Relaxed structures from a DFT study of interstitial O in a stack of monoclinic HfO2(010) between TiN(001) electrodes with 3.7 more O per nm²

They can include metastable forms and reference structures, such as a clean host or a free molecule. Learned potentials proposed many of the starting structures, and made any amorphous part.

A periodic cell (Hf56N60O121Ti60), relaxed in r2SCAN:
297
Lattice="10.59 0 0 3.6134 10.0883 0 -0.6001 1.0899 30.2853" pbc="T T T"
N 5.996 9.707 0.044
N 4.749 1.262 0.078
N 11.211 2.116 0.104
N 7.101 2.925 0.088
N 3.005 3.794 0.061
N 9.471 4.578 0.129
N 11.862 6.247 0.086
N 7.729 7.138 0.092
N 3.603 7.993 0.072
N 10.083 8.783 0.107
N 5.374 5.486 0.16
Ti 8.854 0.404 2.138
N 6.805 0.836 2.088
N 2.69 1.689 2.092
N 9.167 2.509 2.106
N 5.056 3.361 2.104
N 11.542 4.197 2.115
N 7.423 5.042 2.137
N 3.318 5.889 2.119
N 9.789 6.703 2.106
N 5.683 7.587 2.105
N 12.152 8.389 2.093
N 8.049 9.25 2.12
N 3.931 10.091 2.074
Ti 4.754 1.249 2.162
Ti 11.22 2.118 2.155
Ti 7.109 2.945 2.174
Ti 2.998 3.789 2.17
Ti 9.48 4.603 2.192
Ti 5.379 5.475 2.199
Ti 11.85 6.274 2.184
Ti 7.734 7.15 2.186
Ti 3.626 7.994 2.167
Ti 10.088 8.815 2.169
Ti 6 9.684 2.156
N 8.868 0.421 4.249
Ti 6.817 0.844 4.225
Ti 2.695 1.693 4.247
Ti 5.067 3.37 4.248
N 3.011 3.795 4.25
Ti 9.798 6.724 4.229
Ti 5.69 7.589 4.242
Ti 12.159 8.41 4.208
Ti 3.94 10.095 4.201
N 4.754 1.271 4.251
N 0.642 2.104 4.265
Ti 9.184 2.518 4.262
N 7.126 2.95 4.261
Ti 11.545 4.204 4.281
N 9.489 4.627 4.284
Ti 7.436 5.045 4.264
N 5.382 5.478 4.277
Ti 3.328 5.905 4.257
N 11.854 6.311 4.266
N 7.746 7.151 4.267
N 3.631 8.002 4.269
N 10.112 8.828 4.258
Ti 8.056 9.26 4.273
N 5.997 9.68 4.255
Ti 4.752 1.295 6.334
Ti 3.013 3.809 6.33
Ti 5.419 5.49 6.35
Ti 10.133 8.823 6.348
Ti 8.897 0.402 6.363
N 6.821 0.86 6.38
N 2.705 1.698 6.4
Ti 0.655 2.08 6.37
N 9.197 2.528 6.43
Ti 7.145 2.969 6.352
N 5.072 3.389 6.38
N 11.549 4.215 6.418
Ti 9.49 4.655 6.372
N 7.452 5.053 6.439
N 3.337 5.92 6.407
Ti 11.841 6.344 6.351
N 9.809 6.739 6.431
Ti 7.772 7.139 6.361
N 5.7 7.587 6.384
Ti 3.634 8.043 6.374
N 12.174 8.418 6.408
N 8.059 9.276 6.393
Ti 5.977 9.688 6.359
N 3.947 10.103 6.377
N 8.87 0.432 8.364
N 4.77 1.283 8.408
N 7.141 2.934 8.377
N 3.015 3.845 8.368
N 5.409 5.494 8.447
N 11.864 6.304 8.373
N 7.75 7.192 8.362
N 3.673 8.043 8.407
N 10.099 8.918 8.357
N 5.995 9.703 8.428
N 0.681 2.072 8.485
N 9.518 4.629 8.495
Ti 8.085 9.307 8.517
Ti 6.824 0.902 8.574
Ti 2.697 1.68 8.593
Ti 9.248 2.482 8.618
Ti 5.003 3.439 8.585
Ti 11.596 4.277 8.585
Ti 3.346 5.949 8.566
Ti 5.785 7.555 8.676
Ti 7.493 4.963 8.779
Ti 9.794 6.74 8.828
Ti 12.084 8.385 8.841
Ti 3.897 10.022 8.944
O 10.935 7.661 10.287
O 4.794 3.421 10.381
O 3.187 6.355 10.434
O 13.037 9.12 10.42
O 7.046 1.02 10.524
O 2.708 1.775 10.506
O 9.557 2.069 10.534
O 1.234 4.198 10.513
O 7.307 4.247 10.54
O 8.747 6.45 10.517
O 5.754 7.631 10.491
O 8.156 9.3 10.482
O 4.624 10.143 10.827
Hf 0.852 2.345 11.401
Hf 6.121 2.61 11.514
Hf 4.069 8.085 11.462
Hf 9.485 8.116 11.582
Hf 6.803 10.249 11.747
Hf 8.731 0.508 11.788
Hf 2.46 5.242 11.97
Hf 7.88 5.414 12.076
O 4.864 1.343 12.488
O 10.184 1.482 12.846
O 3.992 6.544 12.796
O 10.817 9.19 12.796
O 9.353 6.623 12.939
O 1.066 3.878 12.975
O 6.376 4.025 12.995
O 5.507 9.013 12.957
O 8.123 9.047 13.044
O 2.844 9.093 13.001
O 2.183 1.491 13.069
O 7.496 1.633 13.065
O 3.653 4.058 13.071
O 8.982 4.117 13.111
O 6.695 6.517 13.236
O 12.011 6.464 13.163
Hf 5.088 5.373 14.015
Hf 9.545 10.427 13.987
Hf 10.458 5.307 14.052
Hf 4.287 10.361 14.068
Hf 12.21 8.125 14.448
Hf 2.47 3.086 14.482
Hf 7.78 3.142 14.515
Hf 6.896 8.131 14.49
O 6.071 2.029 15.141
O 5.249 7.044 15.244
O 10.599 7.04 15.234
O 0.834 1.973 15.251
O 3.055 9.496 15.535
O 8.373 9.527 15.517
O 11.013 9.544 15.485
O 1.284 4.471 15.563
O 3.919 4.468 15.559
O 6.577 4.486 15.595
O 9.236 4.47 15.59
O 5.716 9.53 15.578
O 3.474 1.979 15.85
O 8.736 1.996 15.877
O 2.606 7.048 15.86
O 7.906 7.054 15.894
Hf 5.146 3.103 16.619
Hf 10.446 3.076 16.639
Hf 4.291 8.133 16.64
Hf 9.596 8.138 16.599
Hf 12.284 10.393 17.046
Hf 2.548 5.362 17.056
Hf 7.85 5.367 17.074
Hf 7.008 10.403 17.054
O 5.101 1.388 17.743
O 10.369 1.372 17.765
O 4.236 6.433 17.776
O 9.545 6.444 17.771
O 1.121 3.986 18.092
O 6.417 3.986 18.104
O 5.573 9.027 18.099
O 10.871 9.036 18.058
O 3.77 3.97 18.162
O 9.068 3.976 18.185
O 2.919 9.017 18.166
O 8.223 9.024 18.154
O 2.457 1.4 18.496
O 7.756 1.398 18.501
O 6.909 6.444 18.513
O 12.205 6.439 18.507
Hf 5.208 5.375 19.211
Hf 10.496 5.38 19.211
Hf 4.364 10.42 19.207
Hf 9.664 10.426 19.197
Hf 2.505 3.115 19.642
Hf 6.966 8.162 19.64
Hf 7.802 3.114 19.652
Hf 12.258 8.15 19.65
O 0.796 2.053 20.334
O 6.084 2.061 20.324
O 5.261 7.092 20.347
O 10.548 7.101 20.337
O 3.94 4.517 20.677
O 9.241 4.519 20.696
O 3.111 9.551 20.681
O 5.75 9.55 20.748
O 8.395 9.562 20.663
O 11.049 9.557 20.742
O 1.295 4.504 20.76
O 6.595 4.509 20.766
O 3.442 2.07 21.094
O 8.772 2.061 21.083
O 2.626 7.096 21.089
O 7.92 7.109 21.087
Hf 5.162 3.143 21.794
Hf 10.466 3.132 21.801
Hf 4.327 8.168 21.793
Hf 9.622 8.183 21.796
Hf 2.57 5.38 22.237
Hf 7.872 5.42 22.239
Hf 7.019 10.435 22.213
Hf 12.336 10.445 22.224
O 5.11 1.433 22.897
O -0.156 1.439 22.974
O 4.27 6.465 22.968
O 9.571 6.493 22.969
O 1.156 3.994 23.297
O 3.793 3.988 23.307
O 6.443 4.039 23.3
O 9.113 4.046 23.334
O 5.591 9.038 23.274
O 2.959 9.064 23.31
O 8.242 9.063 23.268
O 10.919 9.055 23.27
O 7.791 1.481 23.608
O 1.6 6.493 23.614
O 2.47 1.389 23.7
O 6.921 6.492 23.665
Hf 9.718 10.472 24.319
Hf 5.246 5.413 24.378
Hf 10.566 5.413 24.383
Hf 4.385 10.389 24.395
Hf 2.59 3.08 24.828
Hf 7.873 3.181 24.804
Hf 7.055 8.235 24.837
Hf 12.327 8.189 24.827
O 6.181 2.082 25.456
O 10.723 7.136 25.643
O 5.452 7.007 25.65
O 8.537 9.543 25.73
O 0.996 1.84 25.831
O 3.982 4.449 25.783
O 3.194 9.351 25.83
O 1.347 4.365 25.896
O 9.365 4.567 25.866
O 5.764 9.532 25.887
O 11.152 9.752 25.874
O 2.752 6.81 26
O 8.187 7.103 26.04
O 8.936 2.11 26.12
O 6.697 4.459 26.095
O 3.576 2.024 26.326
Hf 9.764 8.407 26.839
Hf 5.211 3.084 26.935
Hf 4.238 7.996 26.858
Hf 10.522 3.202 27.184
Hf 8.112 5.587 27.331
Hf 2.568 5.245 27.393
Hf 5.845 10.901 27.461
Hf 8.134 1.005 27.591
O 10.105 1.28 28.238
O 6.419 1.985 28.205
O 1.792 2.727 28.247
O 11.217 5.102 28.223
O 8.77 3.791 28.291
O 4.226 4.324 28.307
O 5.061 9.066 28.346
O 11.191 9.287 28.313
O 6.565 6.073 28.398
O 3.111 6.962 28.37
O 9.139 7.264 28.37
O 7.517 10.381 28.351
Ti 11.005 5.306 30.113
N 8.231 1.463 30.241
Ti 2.05 2.743 30.225
Ti 8.585 3.684 30.232
Ti 4.435 4.403 30.238
Ti 6.715 6.149 30.202
Ti 9.144 7.715 30.246
Ti 5.108 8.718 30.241
Ti 7.529 10.318 30.155
Ti 3.261 11.153 30.227
Ti 6.229 1.955 30.26
Ti 2.773 7.018 30.264
Ti 11.496 9.372 30.262

A periodic cell (Hf56N60O121Ti60), relaxed in r2SCAN:
297
Lattice="10.59 0 0 3.6134 10.0883 0 -0.6001 1.0899 30.2853" pbc="T T T"
N 8.807 0.348 0.059
N 4.73 1.21 0.096
N 11.19 2.058 0.101
N 7.077 2.888 0.107
N 2.984 3.753 0.069
N 9.453 4.536 0.128
N 11.846 6.217 0.076
N 7.709 7.092 0.093
N 3.574 7.972 0.074
N 10.071 8.751 0.134
N 5.963 9.659 0.086
N 5.355 5.44 0.16
N 6.786 0.787 2.115
N 2.669 1.636 2.1
N 9.147 2.464 2.116
N 5.034 3.311 2.111
N 11.521 4.15 2.114
N 7.403 4.993 2.146
N 3.298 5.849 2.117
N 9.772 6.655 2.112
N 5.661 7.538 2.108
N 12.133 8.344 2.112
N 8.032 9.194 2.13
N 3.908 10.045 2.104
Ti 8.842 0.356 2.17
Ti 4.728 1.195 2.181
Ti 11.2 2.054 2.164
Ti 7.091 2.9 2.191
Ti 2.973 3.742 2.172
Ti 9.465 4.553 2.192
Ti 5.358 5.429 2.199
Ti 11.836 6.234 2.178
Ti 7.713 7.098 2.187
Ti 3.599 7.963 2.179
Ti 10.078 8.761 2.193
Ti 5.97 9.634 2.174
Ti 2.677 1.629 4.247
Ti 5.048 3.309 4.241
N 2.993 3.735 4.247
Ti 9.78 6.666 4.229
Ti 5.674 7.53 4.242
N 8.847 0.368 4.271
Ti 6.795 0.779 4.261
N 4.737 1.203 4.266
N 0.624 2.052 4.266
Ti 9.161 2.464 4.256
N 7.105 2.889 4.276
Ti 11.528 4.151 4.287
N 9.472 4.569 4.288
Ti 7.415 4.987 4.288
N 5.36 5.42 4.275
Ti 3.309 5.852 4.259
N 11.836 6.255 4.266
N 7.728 7.091 4.281
N 3.614 7.947 4.273
Ti 12.141 8.357 4.256
N 10.092 8.768 4.297
Ti 8.044 9.189 4.269
N 5.983 9.619 4.263
Ti 3.92 10.045 4.285
Ti 4.751 1.195 6.347
Ti 3.013 3.739 6.317
Ti 5.385 5.434 6.343
Ti 8.841 0.367 6.375
N 6.8 0.774 6.427
N 2.692 1.626 6.402
Ti 0.624 2.05 6.364
N 9.173 2.475 6.427
Ti 7.119 2.886 6.359
N 5.058 3.312 6.373
N 11.538 4.157 6.414
Ti 9.477 4.593 6.371
N 7.425 4.983 6.441
N 3.316 5.858 6.395
Ti 11.82 6.28 6.37
N 9.791 6.663 6.403
Ti 7.759 7.081 6.394
N 5.678 7.521 6.391
Ti 3.62 7.968 6.367
N 12.152 8.363 6.433
Ti 10.1 8.728 6.389
N 8.059 9.185 6.412
Ti 6.007 9.596 6.353
N 3.934 10.046 6.427
N 3.021 3.755 8.341
N 8.853 0.372 8.437
N 4.75 1.2 8.394
N 7.116 2.865 8.403
N 5.368 5.423 8.43
N 11.871 6.255 8.373
N 7.707 7.064 8.395
N 6.009 9.618 8.409
N 0.651 2.06 8.458
N 9.507 4.575 8.527
N 3.627 7.999 8.461
N 10.127 8.712 8.548
Ti 6.821 0.851 8.628
Ti 2.71 1.566 8.582
Ti 4.968 3.335 8.601
Ti 11.628 4.148 8.552
Ti 7.372 4.94 8.644
Ti 3.341 5.9 8.561
Ti 3.924 10.042 8.598
Ti 9.211 2.488 8.701
Ti 5.746 7.528 8.696
Ti 12.112 8.384 8.711
Ti 8.094 9.201 8.71
Ti 9.836 6.493 9.013
O 4.781 3.233 10.374
O 3.296 6.245 10.406
O 7.03 1.024 10.538
O 2.502 1.445 10.472
O 1.413 3.965 10.453
O 7.249 4.459 10.513
O 5.676 7.657 10.485
O 8.122 9.449 10.48
O 9.423 2.294 10.554
O 8.753 6.845 10.638
O 3.791 10.132 10.607
O 11.043 6.245 10.691
O 12.212 8.639 10.665
Hf 0.802 2.285 11.364
Hf 3.961 8.107 11.393
Hf 6.264 2.725 11.511
Hf 8.759 0.483 11.691
Hf 10.294 7.736 11.697
Hf 2.192 5.364 11.844
Hf 7.053 10.363 11.912
Hf 7.832 5.656 12.045
O 4.949 1.505 12.566
O 10.169 1.517 12.83
O 3.801 6.688 12.817
O 5.49 9.178 12.791
O 10.902 9.304 12.937
O 2.166 1.625 13.031
O 7.546 1.731 13.02
O 11.53 4.014 12.973
O 6.309 4.138 12.996
O 3.499 4.222 13.001
O 2.868 9.152 12.997
O 8.882 4.293 13.101
O 11.797 6.73 13.056
O 9.253 6.761 13.112
O 6.564 6.655 13.166
O 8.149 9.189 13.187
Hf 4.966 5.478 13.931
Hf 4.304 10.421 14.027
Hf 9.587 10.488 14.019
Hf 10.389 5.376 14.107
Hf 2.445 3.19 14.434
Hf 7.765 3.226 14.493
Hf 6.927 8.169 14.493
Hf 12.239 8.248 14.493
O 0.836 2.04 15.231
O 6.106 2.093 15.161
O 5.236 7.106 15.219
O 10.65 7.105 15.303
O 3.911 4.535 15.521
O 3.086 9.568 15.536
O 5.753 9.583 15.528
O 11.043 9.615 15.548
O 9.226 4.521 15.605
O 1.271 4.551 15.56
O 6.572 4.552 15.608
O 8.427 9.598 15.602
O 3.477 2.056 15.813
O 8.743 2.065 15.871
O 2.633 7.1 15.85
O 7.916 7.105 15.89
Hf 10.454 3.116 16.626
Hf 5.145 3.174 16.589
Hf 4.308 8.185 16.622
Hf 9.614 8.192 16.631
Hf 2.548 5.42 17.045
Hf 7.031 10.474 17.023
Hf 7.836 5.409 17.079
Hf 12.295 10.471 17.058
O 10.379 1.434 17.774
O 5.097 1.467 17.754
O 4.237 6.491 17.776
O 9.522 6.495 17.802
O 1.124 4.031 18.092
O 3.765 4.033 18.149
O 6.412 4.033 18.12
O 5.588 9.082 18.076
O 10.877 9.09 18.092
O 9.064 4.024 18.19
O 2.927 9.072 18.163
O 8.226 9.091 18.184
O 2.459 1.45 18.485
O 7.749 1.455 18.507
O 6.895 6.497 18.506
O 12.195 6.492 18.49
Hf 5.201 5.422 19.201
Hf 10.498 5.417 19.202
Hf 4.377 10.456 19.194
Hf 9.655 10.479 19.196
Hf 2.516 3.149 19.629
Hf 6.972 8.208 19.635
Hf 12.262 8.197 19.64
Hf 7.804 3.163 19.654
O 0.818 2.08 20.342
O 5.268 7.132 20.348
O 6.103 2.088 20.361
O 10.566 7.127 20.35
O 3.951 4.544 20.676
O 9.25 4.552 20.701
O 3.116 9.589 20.677
O 5.757 9.589 20.74
O 8.407 9.602 20.686
O 11.053 9.591 20.748
O 1.302 4.533 20.755
O 6.595 4.548 20.78
O 3.463 2.095 21.09
O 8.787 2.092 21.074
O 2.634 7.125 21.074
O 7.93 7.138 21.079
Hf 5.166 3.17 21.799
Hf 10.476 3.153 21.79
Hf 4.328 8.2 21.779
Hf 9.63 8.207 21.786
Hf 2.574 5.409 22.216
Hf 7.881 5.447 22.229
Hf 7.025 10.462 22.213
Hf 12.334 10.478 22.215
O -0.17 1.468 22.984
O 5.08 1.497 22.985
O 4.265 6.5 22.967
O 9.567 6.521 22.982
O 1.163 4.006 23.295
O 3.79 4.028 23.306
O 6.442 4.042 23.326
O 9.121 4.071 23.328
O 2.951 9.087 23.296
O 5.595 9.06 23.262
O 8.247 9.093 23.271
O 10.913 9.077 23.27
O 7.756 1.515 23.587
O 1.591 6.504 23.596
O 6.91 6.509 23.647
O 2.449 1.416 23.678
Hf 9.73 10.473 24.319
Hf 5.24 5.438 24.367
Hf 10.566 5.416 24.376
Hf 4.384 10.403 24.381
Hf 2.597 3.095 24.809
Hf 7.906 3.205 24.799
Hf 7.069 8.228 24.823
Hf 12.346 8.177 24.808
O 6.402 1.94 25.695
O 5.464 7.009 25.659
O 10.744 7.111 25.65
O 8.554 9.531 25.736
O 1.05 1.819 25.839
O 3.994 4.456 25.785
O 3.213 9.341 25.809
O 11.176 9.691 25.836
O 1.354 4.347 25.898
O 9.366 4.567 25.868
O 5.786 9.518 25.857
O 9.042 2.097 26.032
O 2.769 6.805 25.986
O 8.188 7.087 26.034
O 6.694 4.444 26.069
O 3.66 2.02 26.274
Hf 9.76 8.368 26.835
Hf 5.235 3.132 26.945
Hf 4.245 8.005 26.859
Hf 10.525 3.148 27.188
Hf 7.978 1.036 27.392
Hf 2.569 5.255 27.379
Hf 8.144 5.579 27.355
Hf 5.965 10.876 27.398
O 9.922 1.258 28.234
O 11.23 5.048 28.224
O 6.379 2.016 28.279
O 1.754 2.598 28.258
O 8.752 3.761 28.28
O 4.185 4.281 28.317
O 5.067 9.093 28.336
O 11.129 9.345 28.296
O 6.557 6.01 28.391
O 3.108 6.962 28.367
O 9.144 7.222 28.364
O 7.571 10.336 28.37
Ti 11 5.258 30.117
Ti 3.209 11.115 30.135
Ti 2.024 2.671 30.248
Ti 8.565 3.637 30.246
Ti 6.685 6.101 30.198
Ti 5.092 8.699 30.244
Ti 11.465 9.364 30.228
Ti 7.527 10.272 30.184
Ti 6.202 1.924 30.274
Ti 4.405 4.356 30.271
Ti 2.751 6.987 30.269
Ti 9.13 7.661 30.275
